Relaxed crystal structures

YPd4As2 (P42/mnm), relaxed in r2SCAN:
{"group": "P4_2/mnm", "cell": {"a": 7.703, "c": 4.036}, "sites": [["Y", "2a", 0, 0, 0], ["Pd", "8i", 0.1637, 0.5852, 0], ["As", "4f", 0.2784, 0.2784, 0]]}

Y2AsBr2 (P-3m1), relaxed in r2SCAN:
{"group": "P-3m1", "cell": {"a": 4.072, "c": 10.117}, "sites": [["Y", "2d", "1/3", "2/3", 0.1553], ["As", "1a", 0, 0, 0], ["Br", "2d", "1/3", "2/3", 0.6687]]}

YPd7As2 (I4/mmm), relaxed in r2SCAN:
{"group": "I4/mmm", "cell": {"a": 4.101, "c": 20.155}, "sites": [["Y", "2a", 0, 0, 0], ["Pd", "2b", 0, 0, 0.5], ["Pd", "4d", 0, 0.5, 0.25], ["Pd", "8g", 0, 0.5, 0.104], ["As", "4e", 0, 0, 0.3259]]}

Y2AsBr2 (R-3m), relaxed in r2SCAN:
{"group": "R-3m", "cell": {"a": 4.072, "c": 30.246}, "sites": [["Y", "6c", 0, 0, 0.3853], ["As", "3a", 0, 0, 0], ["Br", "6c", 0, 0, 0.2225]]}

Y3AsSe2 (C2/m), relaxed in r2SCAN:
{"group": "C2/m", "cell": {"a": 7.077, "b": 12.258, "c": 7.106, "beta": 109.4}, "sites": [["Y", "4i", 0.2378, 0, 0.2391], ["Y", "8j", 0.2507, 0.3294, 0.2393], ["As", "4g", 0, 0.1669, 0], ["Se", "2b", 0, 0.5, 0], ["Se", "2c", 0, 0, 0.5], ["Se", "4h", 0, 0.3353, 0.5]]}
